Relaxed crystal structures

Hg2GeSiP4 (I-4), relaxed in r2SCAN:
{"group": "I-4", "cell": {"a": 5.691, "c": 10.747}, "sites": [["Hg", "2a", 0, 0, 0], ["Hg", "2c", 0, 0.5, 0.25], ["Ge", "2b", 0, 0, 0.5], ["Si", "2d", 0, 0.5, 0.75], ["P", "8g", 0.2124, 0.2562, 0.628]]}

Cd2SnSiP4 (I-4), relaxed in r2SCAN:
{"group": "I-4", "cell": {"a": 5.81, "c": 11.052}, "sites": [["Cd", "2a", 0, 0, 0], ["Cd", "2c", 0, 0.5, 0.25], ["Sn", "2b", 0, 0, 0.5], ["Si", "2d", 0, 0.5, 0.75], ["P", "8g", 0.223, 0.271, 0.6338]]}

Mg2GeSiP4 (I-4), relaxed in r2SCAN:
{"group": "I-4", "cell": {"a": 5.744, "c": 10.401}, "sites": [["Mg", "2a", 0, 0, 0], ["Mg", "2c", 0, 0.5, 0.25], ["Ge", "2b", 0, 0, 0.5], ["Si", "2d", 0, 0.5, 0.75], ["P", "8g", 0.2134, 0.2561, 0.6282]]}

Mg2GeSiN4 (I-4), relaxed in r2SCAN:
{"group": "I-4", "cell": {"a": 4.638, "c": 8.277}, "sites": [["Mg", "2a", 0, 0, 0], ["Mg", "2c", 0, 0.5, 0.25], ["Ge", "2b", 0, 0, 0.5], ["Si", "2d", 0, 0.5, 0.75], ["N", "8g", 0.1995, 0.2606, 0.6301]]}

Cd2GeSiN4 (I-4), relaxed in r2SCAN:
{"group": "I-4", "cell": {"a": 4.86, "c": 8.387}, "sites": [["Cd", "2a", 0, 0, 0], ["Cd", "2c", 0, 0.5, 0.25], ["Ge", "2b", 0, 0, 0.5], ["Si", "2d", 0, 0.5, 0.75], ["N", "8g", 0.1696, 0.2593, 0.6299]]}
